Relaxed structures: Pm-3m NdZn(111) on Pmc21 AlInN2(100) [wurtzite (11-20)]

4 cells of NdZn(111) on 3 of AlInN2(100), with [10-1] along [001]; the film is strained by +3.9% and −3.4% in the plane and −0.2% along its normal. The learned potential PET-MAD placed the film on the substrate, for up to three pairs of terminations. DFT then relaxed up to 6 Å on each side of the interface, with the rest of the substrate held and the rest of the film rigid, and the same atoms of each slab alone.

The interface (36 Al, 36 In, 72 N, 24 Nd and 24 Zn atoms), relaxed in r2SCAN+rVV10:
192
Lattice="5.3682 0 0 0 17.2864 0 0 0 44.8" pbc="T T F"
N 1.823 2.096 6.693
N 4.508 3.669 6.692
N 1.823 7.858 6.693
N 4.508 9.431 6.692
N 1.823 13.62 6.693
N 4.508 15.193 6.692
Al 0.074 2.176 7.007
Al 2.759 3.588 7.007
Al 0.074 7.938 7.007
Al 2.759 9.351 7.007
Al 0.074 13.7 7.007
Al 2.759 15.113 7.007
In 2.658 0.976 8.277
In 5.342 4.79 8.278
In 2.658 6.738 8.277
In 5.342 10.552 8.278
In 2.658 12.5 8.277
In 5.342 16.314 8.278
N 4.833 1.093 8.399
N 2.15 4.671 8.4
N 4.833 6.856 8.399
N 2.15 10.434 8.4
N 4.833 12.618 8.399
N 2.15 16.196 8.4
Al 0.015 1.969 10.036
N 1.902 2.084 9.988
N 4.587 3.679 9.987
Al 2.7 3.794 10.036
Al 0.015 7.731 10.036
N 1.902 7.846 9.988
N 4.587 9.441 9.987
Al 2.7 9.556 10.036
Al 0.015 13.493 10.036
N 1.902 13.608 9.988
N 4.587 15.203 9.987
Al 2.7 15.318 10.036
In 2.688 1.014 11.649
N 4.87 1.093 11.649
In 0.004 4.748 11.649
N 2.185 4.669 11.649
In 2.688 6.776 11.649
N 4.87 6.855 11.649
N 2.185 10.431 11.649
In 0.004 10.511 11.649
In 2.688 12.538 11.649
N 4.87 12.617 11.649
N 2.185 16.193 11.649
In 0.004 16.273 11.649
Al 0.011 1.957 13.293
N 1.888 2.109 13.293
N 4.572 3.653 13.293
Al 2.695 3.805 13.293
Al 0.011 7.719 13.293
N 1.888 7.871 13.293
N 4.572 9.415 13.293
Al 2.695 9.568 13.293
Al 0.011 13.481 13.293
N 1.888 13.633 13.293
N 4.572 15.177 13.293
Al 2.695 15.33 13.293
In 2.688 1.014 14.937
N 4.87 1.093 14.937
In 0.004 4.748 14.937
N 2.185 4.669 14.937
In 2.688 6.776 14.937
N 4.87 6.855 14.937
N 2.185 10.431 14.937
In 0.004 10.511 14.937
In 2.688 12.538 14.937
N 4.87 12.617 14.937
N 2.185 16.193 14.937
In 0.004 16.273 14.937
Al 0.011 1.957 16.581
N 1.888 2.109 16.581
N 4.572 3.653 16.581
Al 2.695 3.805 16.581
Al 0.011 7.719 16.581
N 1.888 7.871 16.581
N 4.572 9.415 16.581
Al 2.695 9.568 16.581
Al 0.011 13.481 16.581
N 1.888 13.633 16.581
N 4.572 15.177 16.581
Al 2.695 15.33 16.581
In 2.688 1.014 18.225
N 4.87 1.093 18.225
In 0.004 4.748 18.225
N 2.185 4.669 18.225
In 2.688 6.776 18.225
N 4.87 6.855 18.225
N 2.185 10.431 18.225
In 0.004 10.511 18.225
In 2.688 12.538 18.225
N 4.87 12.617 18.225
N 2.185 16.193 18.225
In 0.004 16.273 18.225
Al 0.011 1.957 19.869
N 1.888 2.109 19.869
N 4.572 3.653 19.869
Al 2.695 3.805 19.869
Al 0.011 7.719 19.869
N 1.888 7.871 19.869
N 4.572 9.415 19.869
Al 2.695 9.568 19.869
Al 0.011 13.481 19.869
N 1.888 13.633 19.869
N 4.572 15.177 19.869
Al 2.695 15.33 19.869
N 4.819 6.817 21.446
N 4.803 12.574 21.42
N 2.138 16.256 21.4
In 2.699 1.053 21.546
N 4.878 1.123 21.502
N 2.185 4.653 21.495
In 2.633 6.756 21.546
N 2.114 10.423 21.481
In 5.337 16.318 21.503
In 0.001 4.711 21.555
In 2.61 12.535 21.632
In 5.276 10.477 21.652
Al 5.275 7.65 23.047
Al 5.277 13.483 22.981
Al 2.622 15.393 22.959
Al 2.733 3.803 23.126
Al 2.549 9.532 23.08
N 4.497 15.174 23.132
Al 0.066 1.932 23.163
N 1.951 2.099 23.245
N 1.793 7.83 23.249
N 4.617 3.638 23.251
N 1.779 13.686 23.286
N 4.438 9.37 23.356
N 4.513 12.641 24.442
N 4.941 0.898 24.636
N 2.178 4.79 24.61
N 1.811 10.368 24.612
N 2.271 16.244 24.562
N 4.892 6.796 24.658
In 0.184 16.054 24.83
In 2.778 1.004 24.972
In 0.014 4.721 24.981
In 2.798 6.843 24.974
In 3.771 10.835 25.295
In 1.02 12.238 25.36
Nd 3.236 14.242 25.526
Nd 0.5 8.735 25.684
Nd 2.615 4.06 26.658
Nd 0.077 0.984 26.814
Zn 2.77 7.565 27.735
Zn 5.279 3.647 27.886
Zn 5.357 11.759 27.867
Zn 3.124 16.295 28.005
Nd 0.388 14.767 28.433
Nd 2.773 10.613 28.514
Nd 0.147 6.425 28.737
Nd 2.685 1.916 28.9
Zn 0.108 9.341 29.462
Zn 3.1 13.574 29.461
Zn 2.9 4.988 29.683
Zn 0.034 0.278 29.87
Nd 0.14 3.485 30.836
Nd 2.82 7.847 30.842
Nd 0.169 12.104 30.874
Nd 2.795 16.337 30.916
Zn 2.831 2.057 31.788
Zn 0.147 6.378 31.788
Zn 2.831 10.7 31.788
Zn 0.147 15.021 31.788
Nd 0.147 0.616 32.841
Nd 2.831 4.938 32.841
Nd 0.147 9.259 32.841
Nd 2.831 13.581 32.841
Zn 0.147 3.518 34.047
Zn 2.831 7.84 34.047
Zn 0.147 12.161 34.047
Zn 2.831 16.483 34.047
Nd 2.833 2.12 34.936
Nd 0.149 6.442 34.936
Nd 2.833 10.763 34.936
Nd 0.149 15.085 34.936
Zn 0.148 0.692 36.267
Zn 2.833 5.014 36.267
Zn 0.148 9.335 36.267
Zn 2.833 13.657 36.267
Nd 0.15 3.654 37.36
Nd 2.834 7.976 37.36
Nd 0.15 12.297 37.36
Nd 2.834 16.619 37.36
Zn 2.834 2.346 37.842
Zn 0.15 6.667 37.842
Zn 2.834 10.989 37.842
Zn 0.15 15.311 37.842

The strained slab of Pm-3m NdZn(111) alone (24 Nd and 24 Zn atoms), relaxed in r2SCAN+rVV10:
48
Lattice="5.3682 0 0 0 17.2864 0 0 0 25.6" pbc="T T F"
Nd 0.137 0.3 7.324
Nd 2.821 4.622 7.324
Nd 0.136 8.943 7.324
Nd 2.821 13.265 7.324
Zn 0.137 3.2 8.273
Zn 2.82 7.521 8.273
Zn 0.136 11.842 8.273
Zn 2.821 16.165 8.273
Nd 2.822 1.837 9.385
Nd 0.137 6.16 9.384
Nd 2.822 10.48 9.384
Nd 0.138 14.802 9.384
Zn 0.138 0.432 10.346
Zn 2.821 4.754 10.346
Zn 0.138 9.076 10.346
Zn 2.822 13.397 10.346
Nd 0.139 3.349 11.487
Nd 2.823 7.671 11.487
Nd 0.139 11.993 11.487
Nd 2.823 16.314 11.487
Zn 2.825 1.954 12.434
Zn 0.14 6.276 12.434
Zn 2.825 10.597 12.434
Zn 0.14 14.919 12.434
Nd 0.14 0.513 13.486
Nd 2.825 4.835 13.486
Nd 0.14 9.157 13.486
Nd 2.825 13.478 13.486
Zn 0.141 3.415 14.692
Zn 2.825 7.737 14.692
Zn 0.141 12.058 14.692
Zn 2.825 16.38 14.692
Nd 2.827 2.018 15.581
Nd 0.143 6.339 15.581
Nd 2.827 10.661 15.581
Nd 0.143 14.982 15.581
Zn 0.142 0.589 16.913
Zn 2.826 4.911 16.913
Zn 0.142 9.232 16.913
Zn 2.826 13.554 16.913
Nd 0.144 3.551 18.005
Nd 2.828 7.873 18.005
Nd 0.144 12.195 18.005
Nd 2.828 16.516 18.005
Zn 2.828 2.243 18.488
Zn 0.144 6.565 18.488
Zn 2.828 10.886 18.488
Zn 0.144 15.208 18.488

The interface (36 Al, 36 In, 72 N, 24 Nd and 24 Zn atoms), relaxed in r2SCAN+rVV10:
192
Lattice="5.3682 0 0 0 17.2864 0 0 0 44.8" pbc="T T F"
N 1.823 2.096 6.71
N 4.508 3.669 6.709
N 1.823 7.858 6.71
N 4.508 9.431 6.709
N 1.823 13.62 6.71
N 4.508 15.193 6.709
Al 0.074 2.176 7.024
Al 2.759 3.588 7.024
Al 0.074 7.938 7.024
Al 2.759 9.351 7.024
Al 0.074 13.7 7.024
Al 2.759 15.113 7.024
In 2.658 0.976 8.294
In 5.342 4.79 8.295
In 2.658 6.738 8.294
In 5.342 10.552 8.295
In 2.658 12.5 8.294
In 5.342 16.314 8.295
N 4.833 1.093 8.417
N 2.15 4.671 8.417
N 4.833 6.856 8.417
N 2.15 10.434 8.417
N 4.833 12.618 8.417
N 2.15 16.196 8.417
N 1.902 2.084 10.005
N 4.587 3.679 10.004
N 1.902 7.846 10.005
N 4.587 9.441 10.004
N 1.902 13.608 10.005
N 4.587 15.203 10.004
Al 0.015 1.969 10.053
Al 2.7 3.794 10.053
Al 0.015 7.731 10.053
Al 2.7 9.556 10.053
Al 0.015 13.493 10.053
Al 2.7 15.318 10.053
In 2.688 1.014 11.666
N 4.87 1.093 11.666
In 0.004 4.748 11.666
N 2.185 4.669 11.666
In 2.688 6.776 11.666
N 4.87 6.855 11.666
N 2.185 10.431 11.666
In 0.004 10.511 11.666
In 2.688 12.538 11.666
N 4.87 12.617 11.666
N 2.185 16.193 11.666
In 0.004 16.273 11.666
Al 0.011 1.957 13.31
N 1.888 2.109 13.31
N 4.572 3.653 13.31
Al 2.695 3.805 13.31
Al 0.011 7.719 13.31
N 1.888 7.871 13.31
N 4.572 9.415 13.31
Al 2.695 9.568 13.31
Al 0.011 13.481 13.31
N 1.888 13.633 13.31
N 4.572 15.177 13.31
Al 2.695 15.33 13.31
In 2.688 1.014 14.954
N 4.87 1.093 14.954
In 0.004 4.748 14.954
N 2.185 4.669 14.954
In 2.688 6.776 14.954
N 4.87 6.855 14.954
N 2.185 10.431 14.954
In 0.004 10.511 14.954
In 2.688 12.538 14.954
N 4.87 12.617 14.954
N 2.185 16.193 14.954
In 0.004 16.273 14.954
Al 0.011 1.957 16.598
N 1.888 2.109 16.598
N 4.572 3.653 16.598
Al 2.695 3.805 16.598
Al 0.011 7.719 16.598
N 1.888 7.871 16.598
N 4.572 9.415 16.598
Al 2.695 9.568 16.598
Al 0.011 13.481 16.598
N 1.888 13.633 16.598
N 4.572 15.177 16.598
Al 2.695 15.33 16.598
In 2.688 1.014 18.242
N 4.87 1.093 18.242
In 0.004 4.748 18.242
N 2.185 4.669 18.242
In 2.688 6.776 18.242
N 4.87 6.855 18.242
N 2.185 10.431 18.242
In 0.004 10.511 18.242
In 2.688 12.538 18.242
N 4.87 12.617 18.242
N 2.185 16.193 18.242
In 0.004 16.273 18.242
Al 0.011 1.957 19.886
N 1.888 2.109 19.886
N 4.572 3.653 19.886
Al 2.695 3.805 19.886
Al 0.011 7.719 19.886
N 1.888 7.871 19.886
N 4.572 9.415 19.886
Al 2.695 9.568 19.886
Al 0.011 13.481 19.886
N 1.888 13.633 19.886
N 4.572 15.177 19.886
Al 2.695 15.33 19.886
N 2.155 4.698 21.444
In 2.66 0.983 21.515
N 4.835 1.072 21.503
In 5.353 4.76 21.543
N 4.857 6.859 21.509
N 2.176 10.44 21.497
In 2.679 12.54 21.548
N 4.859 12.625 21.515
N 2.167 16.174 21.54
In 2.675 6.789 21.562
In 5.362 10.52 21.561
In 5.344 16.245 21.591
Al 2.642 3.837 23.041
Al 5.298 1.935 23.14
N 1.812 2.136 23.119
Al 5.362 7.732 23.137
Al 2.683 9.588 23.128
N 4.513 3.65 23.198
N 1.877 7.889 23.211
N 4.562 9.432 23.216
Al 5.355 13.45 23.174
N 1.872 13.618 23.21
Al 2.672 15.323 23.192
N 4.555 15.162 23.268
N 2.059 4.838 24.494
N 4.738 1.004 24.722
N 4.806 6.855 24.701
N 2.095 10.485 24.665
N 4.828 12.519 24.74
In 2.511 1.068 24.799
N 2.111 16.204 24.802
In 5.293 4.734 24.893
In 2.613 12.543 24.927
In 2.598 6.91 24.982
In 5.32 10.363 25.031
In 5.263 16.166 25.072
Zn 2.873 9.798 26.315
Zn 2.329 14.85 26.277
Zn 0.129 1.829 26.386
Nd 2.575 3.858 26.435
Nd 5.172 7.356 26.885
Nd 5.179 13.131 26.894
Nd 3.208 17.258 27.5
Zn 5.323 4.485 27.858
Zn 0.442 15.902 28.153
Zn 2.398 8.684 28.378
Zn 2.526 11.424 28.382
Zn 3.695 2.717 28.777
Nd 5.258 10.123 29.216
Nd 2.7 5.781 29.319
Nd 0.793 1.499 29.398
Nd 2.852 14.295 29.387
Zn 0.072 4.324 30.426
Zn 0.283 12.932 30.407
Zn 3.135 17.242 30.58
Zn 2.939 8.574 30.703
Nd 2.941 2.898 31.492
Nd 0.257 7.219 31.492
Nd 2.941 11.541 31.492
Nd 0.257 15.863 31.492
Zn 0.257 1.457 32.544
Zn 2.941 5.779 32.544
Zn 0.257 10.1 32.544
Zn 2.941 14.422 32.544
Nd 2.947 0.063 33.632
Nd 0.263 4.385 33.632
Nd 2.947 8.706 33.632
Nd 0.263 13.028 33.632
Zn 2.949 2.969 34.792
Zn 0.265 7.291 34.792
Zn 2.949 11.612 34.792
Zn 0.265 15.934 34.792
Nd 0.264 1.57 35.797
Nd 2.949 5.892 35.797
Nd 0.264 10.214 35.797
Nd 2.949 14.535 35.797
Zn 2.949 0.199 36.905
Zn 0.265 4.52 36.905
Zn 2.949 8.842 36.905
Zn 0.265 13.163 36.905
Nd 2.954 3.12 37.874
Nd 0.269 7.441 37.874
Nd 2.954 11.763 37.874
Nd 0.269 16.084 37.874

The strained slab of Pm-3m NdZn(111) alone (24 Nd and 24 Zn atoms), relaxed in r2SCAN+rVV10:
48
Lattice="5.3682 0 0 0 17.2864 0 0 0 25.6" pbc="T T F"
Zn 0.248 1.272 7.213
Zn 2.869 5.594 7.213
Zn 0.246 9.915 7.213
Zn 2.875 14.238 7.213
Nd 0.191 4.282 7.903
Nd 2.926 8.604 7.903
Nd 0.197 12.925 7.903
Nd 2.927 17.248 7.903
Zn 2.873 2.909 8.817
Zn 0.244 7.231 8.816
Zn 2.879 11.553 8.817
Zn 0.244 15.874 8.816
Nd 0.211 1.467 10.089
Nd 2.909 5.789 10.089
Nd 0.213 10.11 10.089
Nd 2.91 14.432 10.089
Zn 2.896 0.047 11.043
Zn 0.225 4.368 11.043
Zn 2.897 8.69 11.043
Zn 0.225 13.011 11.043
Nd 2.904 2.958 12.108
Nd 0.219 7.279 12.108
Nd 2.904 11.601 12.108
Nd 0.219 15.922 12.108
Zn 0.219 1.517 13.16
Zn 2.904 5.839 13.16
Zn 0.219 10.16 13.16
Zn 2.904 14.482 13.16
Nd 2.91 0.123 14.247
Nd 0.226 4.444 14.247
Nd 2.91 8.766 14.247
Nd 0.226 13.088 14.247
Zn 2.911 3.029 15.408
Zn 0.227 7.351 15.408
Zn 2.911 11.672 15.408
Zn 0.227 15.994 15.408
Nd 0.227 1.63 16.413
Nd 2.911 5.952 16.413
Nd 0.227 10.274 16.413
Nd 2.911 14.595 16.413
Zn 2.912 0.258 17.521
Zn 0.228 4.58 17.521
Zn 2.912 8.902 17.521
Zn 0.228 13.223 17.521
Nd 2.916 3.179 18.489
Nd 0.232 7.501 18.489
Nd 2.916 11.823 18.489
Nd 0.232 16.144 18.489

The interface (36 Al, 36 In, 72 N, 24 Nd and 24 Zn atoms), relaxed in r2SCAN+rVV10:
192
Lattice="5.3682 0 0 0 17.2864 0 0 0 44.8" pbc="T T F"
N 4.811 1.071 6.736
N 2.125 4.695 6.739
N 4.811 6.833 6.736
N 2.125 10.457 6.739
N 4.811 12.595 6.736
N 2.125 16.219 6.739
In 2.756 0.914 6.778
In 0.07 4.851 6.776
In 2.756 6.677 6.778
In 0.07 10.613 6.776
In 2.756 12.439 6.778
In 0.07 16.375 6.776
Al 5.357 1.952 8.298
N 1.869 2.113 8.282
N 4.555 3.653 8.281
Al 2.674 3.814 8.298
Al 5.357 7.714 8.298
N 1.869 7.875 8.282
N 4.555 9.415 8.281
Al 2.674 9.576 8.298
Al 5.357 13.476 8.298
N 1.869 13.637 8.282
N 4.555 15.177 8.281
Al 2.674 15.338 8.298
In 2.675 1.01 9.961
N 4.859 1.095 9.964
N 2.175 4.669 9.966
In 5.359 4.753 9.962
In 2.675 6.772 9.961
N 4.859 6.857 9.964
N 2.175 10.431 9.966
In 5.359 10.515 9.962
In 2.675 12.534 9.961
N 4.859 12.619 9.964
N 2.175 16.193 9.966
In 5.359 16.277 9.962
Al 0.011 1.957 11.597
N 1.888 2.109 11.597
N 4.572 3.653 11.597
Al 2.695 3.805 11.597
Al 0.011 7.719 11.597
N 1.888 7.871 11.597
N 4.572 9.415 11.597
Al 2.695 9.568 11.597
Al 0.011 13.481 11.597
N 1.888 13.633 11.597
N 4.572 15.177 11.597
Al 2.695 15.33 11.597
In 2.688 1.014 13.241
N 4.87 1.093 13.241
In 0.004 4.748 13.241
N 2.185 4.669 13.241
In 2.688 6.776 13.241
N 4.87 6.855 13.241
N 2.185 10.431 13.241
In 0.004 10.511 13.241
In 2.688 12.538 13.241
N 4.87 12.617 13.241
N 2.185 16.193 13.241
In 0.004 16.273 13.241
Al 0.011 1.957 14.885
N 1.888 2.109 14.885
N 4.572 3.653 14.885
Al 2.695 3.805 14.885
Al 0.011 7.719 14.885
N 1.888 7.871 14.885
N 4.572 9.415 14.885
Al 2.695 9.568 14.885
Al 0.011 13.481 14.885
N 1.888 13.633 14.885
N 4.572 15.177 14.885
Al 2.695 15.33 14.885
In 2.688 1.014 16.529
N 4.87 1.093 16.529
In 0.004 4.748 16.529
N 2.185 4.669 16.529
In 2.688 6.776 16.529
N 4.87 6.855 16.529
N 2.185 10.431 16.529
In 0.004 10.511 16.529
In 2.688 12.538 16.529
N 4.87 12.617 16.529
N 2.185 16.193 16.529
In 0.004 16.273 16.529
Al 0.011 1.957 18.173
N 1.888 2.109 18.173
N 4.572 3.653 18.173
Al 2.695 3.805 18.173
Al 0.011 7.719 18.173
N 1.888 7.871 18.173
N 4.572 9.415 18.173
Al 2.695 9.568 18.173
Al 0.011 13.481 18.173
N 1.888 13.633 18.173
N 4.572 15.177 18.173
Al 2.695 15.33 18.173
In 2.688 1.014 19.817
N 4.87 1.093 19.817
In 0.004 4.748 19.817
N 2.185 4.669 19.817
In 2.688 6.776 19.817
N 4.87 6.855 19.817
N 2.185 10.431 19.817
In 0.004 10.511 19.817
In 2.688 12.538 19.817
N 4.87 12.617 19.817
N 2.185 16.193 19.817
In 0.004 16.273 19.817
N 1.867 2.119 21.449
Al 2.677 3.816 21.434
Al 0.023 7.723 21.443
Al 2.723 9.561 21.427
Al 2.694 15.313 21.418
Al 5.356 1.966 21.453
N 4.561 3.673 21.492
N 1.906 7.861 21.488
N 4.604 9.422 21.491
Al 0.03 13.474 21.455
N 1.915 13.608 21.493
N 4.579 15.181 21.488
N 2.11 4.726 23.005
N 2.225 10.435 23.036
N 4.882 12.554 23.047
N 2.108 16.262 22.98
In 2.622 1.069 23.123
N 4.799 1.08 23.083
N 4.833 6.855 23.071
In 5.307 4.74 23.198
In 2.652 6.792 23.191
In 0.06 10.48 23.18
In 2.708 12.531 23.207
In 5.294 16.262 23.199
Al 2.588 15.339 24.499
Al 2.562 3.909 24.639
Al 2.82 9.547 24.57
Al 5.282 1.974 24.7
N 1.744 2.24 24.704
Al 0.005 7.686 24.66
Al 5.347 13.389 24.682
N 4.402 3.624 24.83
N 1.851 7.989 24.843
N 1.798 13.701 24.757
N 4.406 15.035 24.786
N 4.661 9.409 24.909
Zn 2.091 6.407 26.266
Zn 3.978 10.927 26.341
Zn 0.14 15.727 26.356
Nd 2.464 1.026 26.537
Nd 4.691 4.741 26.862
Nd 2.972 13.605 26.889
Nd 0.962 9.274 27.067
Zn 5.224 0.635 27.4
Zn 0.253 12.411 27.923
Zn 3.624 7.658 28.151
Zn 1.839 3.473 28.424
Zn 3.598 16.292 28.463
Nd 1.033 6.486 29.328
Nd 0.888 15.216 29.257
Nd 3.542 10.699 29.377
Nd 4.353 2.298 29.538
Zn 1.616 0.908 29.634
Zn 3.622 5.138 30.215
Zn 3.659 13.751 30.18
Zn 0.941 9.335 30.408
Nd 0.976 3.657 31.388
Nd 3.66 7.979 31.388
Nd 0.976 12.3 31.388
Nd 3.66 16.622 31.388
Zn 3.66 2.217 32.441
Zn 0.976 6.538 32.441
Zn 3.66 10.86 32.441
Zn 0.976 15.181 32.441
Nd 0.982 0.822 33.528
Nd 3.666 5.144 33.528
Nd 0.982 9.466 33.528
Nd 3.666 13.787 33.528
Zn 0.984 3.729 34.688
Zn 3.668 8.05 34.688
Zn 0.984 12.372 34.688
Zn 3.668 16.693 34.688
Nd 3.667 2.33 35.693
Nd 0.983 6.652 35.693
Nd 3.667 10.973 35.693
Nd 0.983 15.295 35.693
Zn 0.984 0.958 36.801
Zn 3.668 5.279 36.801
Zn 0.984 9.601 36.801
Zn 3.668 13.923 36.801
Nd 0.988 3.879 37.77
Nd 3.672 8.2 37.77
Nd 0.988 12.522 37.77
Nd 3.672 16.844 37.77
